Relaxed structures: amorphous Ge31As27Se29.4Te12.6

A learned potential made each cell by melting and quenching, and set its density. DFT then relaxed only the atoms.

A cell of the glass (As22Ge25Se24Te10), relaxed in r2SCAN-D3:
81
Lattice="13.297 0 0 0 13.297 0 0 0 13.297" pbc="T T T"
Ge 1.2 12.13 0.18
Te 8.835 2.806 0.356
As 2.744 4.631 0.627
Ge 6.26 11.39 0.844
As 7.319 7.048 1.044
Se 9.84 11.802 1.016
As 4.948 1.874 1.299
Se 4.058 10.701 1.373
As 11.077 1.67 1.603
As 10.623 4.038 1.736
Te 0.729 1.002 1.9
Ge 5.738 5.37 1.87
Se 1.291 8.918 1.999
Ge 2.661 2.662 2.109
Te 10.834 7.686 2.085
As 3.528 6.314 2.264
Ge 7.198 2.18 2.414
Ge 11.387 10.53 2.413
Ge 8.074 11.812 2.625
Ge 13.162 7.623 3.304
Te 6.841 8.402 3.252
As 4.319 9.253 3.299
Se 0.373 5.316 3.649
Te 7.036 4.327 3.845
As 7.877 0.53 4.031
Ge 10.333 1.039 3.969
Se 2.953 3.063 4.42
As 2.673 5.434 4.432
Te 9.552 10.353 4.456
Se 1.513 11.966 4.613
Se 4.988 10.919 4.916
Ge 10.894 12.369 5.422
Te 10.822 3.028 5.584
Te 12.913 8.657 5.798
As 2.224 8.462 6.011
Ge 2.959 10.964 6.244
Ge 13.095 11.506 6.178
Se 5.815 6.996 7.057
Se 7.022 10.055 7.177
Ge 7.073 12.561 7.205
As 5.568 4.628 7.34
Ge 9.609 12.722 7.467
Se 1.206 3.816 7.682
Se 3.973 1.118 7.813
Ge 10.177 1.776 7.786
As 7.958 4.653 7.897
Se 9.799 7.831 8.047
Se 2.344 7.258 8.144
As 0.664 12.948 8.184
Se 7.94 2.339 8.432
Ge 3.097 12.144 8.598
Ge 0.125 5.903 8.69
Ge 0.544 2.052 9.063
As 8.087 9.142 9.109
As 10.279 11.284 9.337
As 6.278 7.445 9.429
Se 4.56 4.546 9.599
Ge 4.233 2.218 9.833
Ge 2.312 9.17 9.797
Se 13.139 9.42 9.759
Ge 6.991 12.571 9.783
Te 11.413 2.687 9.879
Ge 12.635 11.779 9.92
As 10.107 6.448 9.961
As 7.75 5.58 10.172
Se 5.591 10.81 10.783
As 1.312 5.388 10.917
Se 9.08 12.577 10.982
Se 6.224 1.292 11.126
Se 2.436 1.962 11.451
Se 2.277 7.481 11.771
Se 9.977 8.055 11.777
As 2.954 12.924 11.772
Se 12.566 12.778 12.057
As 7.249 9.959 12.29
Te 12.624 4.933 12.65
Se 5.871 7.987 12.692
Ge 0.622 9.101 12.823
Ge 5.096 0.021 12.92
Ge 11.982 7.444 12.96
As 5.084 3.926 13.262

A cell of the glass (As22Ge25Se24Te10), relaxed in r2SCAN-D3:
81
Lattice="13.297 0 0 0 13.297 0 0 0 13.297" pbc="T T T"
Se 5.251 11.433 0.21
Te 7.342 7.383 0.294
Ge 3.52 4.278 0.491
Se 7.614 1.475 0.738
Ge 9.248 12.96 0.705
Ge 9.106 3.332 0.761
Se 12.471 7.075 0.769
Ge 12.74 9.469 0.877
Ge 7.199 4.909 0.974
As 1.853 9.727 1.226
Se 3.279 6.602 1.254
As 12.977 1.669 1.762
As 12.18 3.991 1.791
Se 1.84 11.991 1.886
As 0.785 6.307 2.345
Ge 4.245 3.275 2.649
Te 6.399 8.449 2.706
Se 11.695 10.603 2.746
Se 4.515 0.946 2.829
As 10.043 3.511 3.044
Ge 9.522 9.104 3.115
As 10.939 1.203 3.24
As 6.127 4.731 3.191
As 4.607 6.659 3.366
Te 1.659 8.59 3.676
Se 10.837 7.177 4.145
Se 2.549 3.921 4.18
Te 3.777 11.001 4.353
Se 8.582 0.132 4.76
Ge 12.354 9.368 4.83
As 7.214 1.953 4.925
As 1.117 0.764 5.09
As 5.034 0.836 5.173
Ge 12.181 1.784 5.295
Se 12.67 4.112 5.571
Se 5.787 9.929 5.592
Te 9.395 10.131 5.663
As 0.468 11.821 5.87
Ge 3.687 2.767 5.959
As 9.238 4.428 6.491
As 10.208 7.731 6.481
As 8.09 6.55 6.684
As 2.755 11.485 6.758
Se 5.21 4.419 6.976
Ge 7.298 3.056 7.153
As 1.958 1.617 7.268
As 4.837 8.444 7.281
As 11.045 1.049 7.425
As 2.475 9.142 7.436
Ge 0.455 3.542 7.627
Ge 12.5 12.382 7.931
Te 7.205 12.553 7.92
Te 1.788 5.528 8.546
Se 11.111 10.559 8.664
Ge 10.125 4.141 8.801
As 12.015 2.564 9.123
Ge 7.778 6.528 9.241
Ge 4.267 4.783 9.424
Ge 5.828 9.401 9.363
As 5.188 11.825 9.411
Ge 9.193 0.071 9.546
Se 8.114 8.97 9.515
Se 4.047 2.17 9.729
Te 8.003 2.673 9.748
Se 0.566 12.431 9.913
Se 10.149 6.127 10.002
Ge 2.636 9.845 9.999
Ge 12.607 10.446 10.534
Se 0.692 8.604 10.83
Te 4.347 7.92 10.885
Ge 1.859 2.131 11.104
Se 8.442 12.094 11.637
Ge 6.11 12.441 11.594
Ge 5.315 1.641 11.807
Se 1.764 4.372 12.261
Se 5.582 4.204 12.485
Se 11.307 10.461 12.541
Ge 11.216 3.704 12.662
Te 11.557 0.964 12.899
Ge 2.895 11.891 12.85
Se 3.208 1.153 13.038

A cell of the glass (As22Ge25Se24Te10), relaxed in r2SCAN-D3:
81
Lattice="13.297 0 0 0 13.297 0 0 0 13.297" pbc="T T T"
Ge 1.578 4.98 0.285
Se 5.077 0.387 0.372
Ge 11.376 5.257 0.442
Se 3.233 3.278 0.627
As 13.001 3.445 0.633
As 9.704 10.136 0.638
As 10.895 0.156 0.815
Se 12.515 7.352 0.966
Se 13.221 10.821 1.091
Ge 7.695 11.387 1.304
Ge 0.966 13.183 1.393
Te 8.429 0.617 1.502
As 1.364 6.797 1.926
Te 9.402 4.837 2.089
Se 5.302 6.944 2.186
As 11.136 11.418 2.265
Ge 7.521 8.012 2.461
Te 3.235 12.508 2.81
Ge 3.435 9.736 3.089
Se 6.864 10.386 3.274
As 0.487 5.101 3.485
Se 11.877 1.914 3.697
Ge 11.522 8.513 3.892
Ge 10.005 6.45 4.129
Se 1.141 9.535 4.112
Se 2.697 4.496 4.155
As 12.935 13.241 4.558
Se 7.693 6.923 4.799
Ge 1.996 0.863 4.873
Te 8.383 0.146 5.211
Ge 10.117 2.61 5.226
Ge 12.951 6.69 5.209
Te 4.592 9.081 5.582
Ge 4.979 11.845 5.751
Se 10.999 5.409 6.072
Ge 7.768 9.007 6.224
As 0.976 10.351 6.335
Te 10.576 9.23 6.409
Ge 2.654 4.677 6.525
Se 2.54 12.257 6.452
Ge 10.135 11.896 6.579
As 5.086 1.796 6.653
As 12.237 13.15 6.921
Te 5.216 4.41 7.02
As 7.515 1.657 7.232
As 1.138 6.552 7.212
Ge 2.529 8.599 7.208
Se 11.126 1.87 7.363
Te 1.515 2.496 7.582
Se 5.578 11.547 8.229
Te 6.499 7.644 8.328
Ge 3.561 1.052 8.527
Ge 7.358 13.067 8.717
Se 9.276 11.685 8.808
Se 1.558 11.217 9.486
Ge 2.973 8.27 9.713
As 13.095 4.649 10.096
Se 3.57 5.96 10.063
Ge 3.75 12.212 10.177
Se 9.752 3.733 10.284
Se 4.041 2.68 10.444
As 7.485 4.435 10.407
Te 10.269 7.72 10.351
Ge 7.792 6.937 10.466
Se 4.673 9.611 10.755
Se 7.693 0.685 10.898
As 0.232 12.679 10.888
Se 1.03 8.245 11.094
Ge 11.073 5.451 11.267
Ge 1.511 5.919 11.283
As 13.168 2.671 11.579
Ge 5.887 1.855 11.901
As 12.401 10.8 12.027
Ge 2.263 2.101 12.074
As 10.254 11.886 12.29
As 2.14 12.976 12.429
Se 7.354 7.965 12.607
Se 6.792 3.948 12.66
As 6.017 11.607 12.78
As 4.131 9.958 13.143
As 5.031 7.594 13.223

A cell of the glass (As22Ge25Se23Te10), relaxed in r2SCAN-D3:
80
Lattice="13.2366 0 0 0 13.2366 0 0 0 13.2366" pbc="T T T"
Ge 12.979 3.889 0.002
Ge 3.694 3.336 0.052
Ge 6.447 6.308 0.116
Ge 12.518 11.487 0.116
Te 2.205 7.186 0.21
Ge 1.809 11.202 0.426
As 11.318 2.068 0.63
Ge 7.116 9.559 0.651
Ge 7.518 4.175 0.875
Se 2.68 0.009 1.309
Te 5.787 2.275 1.281
As 9.051 13.048 1.295
Ge 1.702 3.733 1.627
As 3.29 9.802 1.877
As 10.8 11.366 1.905
Se 6.338 7.763 2.003
Se 7.06 11.61 1.963
Se 9.035 4.571 2.716
As 2.053 5.965 2.74
Se 12.815 8.772 2.67
As 12.208 1.772 2.909
As 3.707 12.01 3.159
As 12.494 12.613 3.234
As 12.868 6.441 3.289
As 1.467 2.201 3.631
Ge 1.638 9.545 3.701
Se 5.328 5.278 3.754
As 10.286 1.791 4.431
Se 9.882 7.587 4.526
Ge 7.543 4.859 4.598
As 4.325 1.388 4.678
As 1.74 11.818 4.697
As 6.747 1.026 4.8
As 1.837 4.303 4.993
Ge 4.246 3.778 5.267
As 11.205 12.891 5.374
As 13.066 6.89 5.746
Te 2.211 7.93 5.682
As 11.53 8.898 5.78
As 8.075 6.991 5.945
Te 5.34 10.512 5.881
Te 11.595 3.548 5.997
As 7.538 2.962 6.178
As 2.996 11.316 6.75
Ge 6.692 12.627 6.704
Ge 3.523 0.504 6.912
Ge 12.49 1.201 6.958
Se 8.682 11.445 7.129
Te 5.57 4.107 7.479
Te 1.37 4.112 7.607
Ge 1.531 1.551 8.068
Se 10.791 8.689 8.072
Se 12.822 11.375 8.066
Ge 9.25 6.872 8.24
Se 5.386 0.364 8.439
Ge 9.258 3.226 8.632
Ge 10.319 11.664 9.105
Te 11.038 1.167 9.221
Se 10.733 5.257 9.45
Se 0.971 7.993 9.351
Se 7.579 7.752 9.708
Ge 0.397 10.223 9.966
Se 3.905 5.843 10.219
Se 7.542 3.264 10.469
Ge 1.443 1.462 10.744
Ge 2.897 8.032 10.786
Se 0.66 3.854 11.083
Te 2.484 11.357 11.079
Se 3.782 1.87 11.44
Se 11.876 10.027 11.585
Ge 10.011 5.402 11.794
Ge 8.29 7.16 11.886
Te 8.639 12.818 12.019
Se 5.628 10.036 12.174
As 9.011 3.207 12.327
Se 12.69 0.574 12.589
Ge 4.18 5.675 12.557
Ge 5.976 12.494 12.869
Se 11.829 6.021 13.193
Se 9.274 8.905 13.182

A cell of the glass (As22Ge25Se24Te11), relaxed in r2SCAN-D3:
82
Lattice="13.3661 0 0 0 13.3661 0 0 0 13.3661" pbc="T T T"
As 7.424 4.126 0.065
As 11.003 2.254 0.277
Se 5.996 7.447 0.531
As 11.262 4.672 0.707
Te 8.777 9.82 0.794
Ge 10.911 11.486 1.295
Se 4.132 4.377 1.416
Ge 10.702 7.956 1.371
Se 1.597 11.377 1.712
Se 1.718 7.372 1.858
Ge 3.672 9.963 2.014
Ge 6.225 5.773 2.478
Te 0.58 3.415 2.621
Te 5.037 12.299 2.598
As 2.605 13.276 2.735
Ge 2.362 5.296 2.812
Se 10.178 4.568 2.862
Se 11.933 9.829 2.869
Se 9.795 12.964 2.914
As 7.463 9.892 3.154
Se 5.394 2.095 3.904
Se 4.909 7.206 4.037
As 8.654 7.888 4.054
Ge 12.188 4.552 4.234
As 8.832 11.536 4.504
Te 13.132 6.988 4.718
Ge 10.348 9.583 4.701
As 3.394 5.703 5.035
Te 2.395 9.79 5.001
Ge 2.178 12.438 5.016
As 5.659 0.155 5.33
Se 8.136 4.222 5.5
Ge 4.592 3.575 5.594
Te 13.015 12.806 5.645
As 12.197 3.264 6.226
As 7.39 7.732 6.197
Te 6.337 10.125 6.335
As 2.654 2.406 6.563
As 3.603 0.129 6.744
Ge 9.954 3.492 6.883
Ge 3.983 9.244 7.03
Se 9.221 1.045 7.053
Ge 11.02 8.859 7.057
As 6.456 4.026 7.218
As 12.422 6.835 7.25
Ge 6.762 1.519 7.308
As 0.183 11.36 7.759
Se 9.025 7.899 7.942
As 4.154 6.906 7.971
As 11.209 10.951 8.369
Se 3.164 2.976 8.823
Se 3.423 10.677 8.801
As 0.379 8.135 9.003
Se 9.441 4.26 9.141
Ge 0.961 4.111 9.238
As 9.967 0.261 9.292
As 12.216 1.451 9.334
As 0.743 13.241 9.25
Ge 2.094 6.41 9.397
Se 5.668 7.575 9.677
Se 6.482 1.59 9.802
Ge 8.844 2.248 10.174
Te 7.356 10.854 10.163
Te 11.838 6.909 10.388
Ge 4.946 9.787 10.412
Te 11.331 10.833 11.094
Ge 0.351 11.994 11.307
Ge 6.466 12.943 11.316
Se 5.862 4.306 11.607
Se 0.914 3.687 11.707
Ge 12.63 1.961 11.769
Se 2.754 7.076 11.769
Se 1.619 10.097 11.834
Se 4.193 12.945 11.917
Ge 8.804 2.268 12.589
Ge 12.307 8.314 12.594
Ge 3.927 10.584 12.627
Te 9.307 5.825 12.712
Ge 4.595 5.891 12.893
Se 0.358 0.226 13.023
Se 7.94 0.127 13.128
Ge 0.672 6.48 13.179

A cell of the glass (As22Ge26Se24Te10), relaxed in r2SCAN-D3:
82
Lattice="13.3456 0 0 0 13.3456 0 0 0 13.3456" pbc="T T T"
As 9.573 0.22 0.224
Se 10.836 7.427 0.2
As 1.18 11.494 0.189
As 12.445 1.633 0.889
As 12.162 11.288 0.982
As 0.025 4.84 1.139
As 5.396 1.464 1.303
As 10.902 5.404 1.493
As 7.282 6.58 1.591
Ge 12.047 8.879 1.712
Se 2.616 12.461 1.785
Se 6.943 3.16 2.141
Ge 0.969 7.997 2.062
Se 7.326 8.951 2.053
As 4.847 6.3 2.151
Ge 4.943 8.812 2.171
As 11.299 13.329 2.182
As 0.691 2.8 2.385
As 1.32 5.762 2.972
Ge 3.615 10.773 3.324
Se 7.959 12.528 3.323
As 5.72 0.164 3.41
Ge 10.755 6.313 3.787
Se 1.79 9.268 3.855
Te 10.888 8.902 3.981
Se 12.346 2.928 4.09
As 6.602 2.276 4.366
Te 8.356 5.531 4.521
Ge 5.532 5.625 4.521
Ge 12.842 5.253 4.569
Se 4.33 3.131 4.951
Te 0.371 12.703 5.246
Ge 3.034 12.907 5.404
Ge 8.168 12.324 5.708
Se 4.348 7.235 5.932
Se 10.078 0.192 6.378
Se 6.213 0.032 6.629
As 7.839 10.064 6.632
Se 3.353 10.685 6.599
Te 0.779 5.3 6.824
Se 10.255 3.911 7.029
Ge 9.146 6.179 7.037
As 11.572 10.592 7.138
Ge 4.958 2.556 7.374
As 12.576 8.372 7.626
Se 2.778 1.229 7.662
Ge 5.747 11.167 7.796
As 13.193 12.357 7.79
Ge 5.274 6.46 7.962
Se 7.176 5.115 8.146
Ge 12.184 4.338 8.286
Ge 8.962 1.157 8.381
Ge 1.783 10.922 8.383
Ge 9.443 10.435 8.469
As 1.378 8.543 8.895
Te 3.507 4.793 9.024
Se 13.058 2.355 9.172
Se 5.391 8.499 9.261
Ge 11.562 7.767 9.761
Ge 3.338 0.646 9.936
Ge 11.036 1.277 9.917
Se 8.74 12.292 9.865
Se 9.394 8.637 10.091
Se 11.77 5.506 10.355
Se 2.898 11.692 10.374
Te 5.867 1.151 10.497
Ge 6.248 11.765 10.484
As 12.253 12.644 10.82
Te 0.225 8.951 11.256
Ge 4.35 5.426 11.401
Ge 5.497 7.56 11.443
Te 2.251 1.883 11.99
Te 10.032 2.35 12.133
Se 6.341 4.348 12.189
As 10.59 11.626 12.313
As 7.494 6.489 12.416
Ge 0.342 0.276 12.57
Se 2.285 5.384 12.609
Te 4.127 9.318 12.827
Se 6.667 11.355 12.913
Ge 6.957 0.4 12.998
Ge 1.973 7.726 13.093
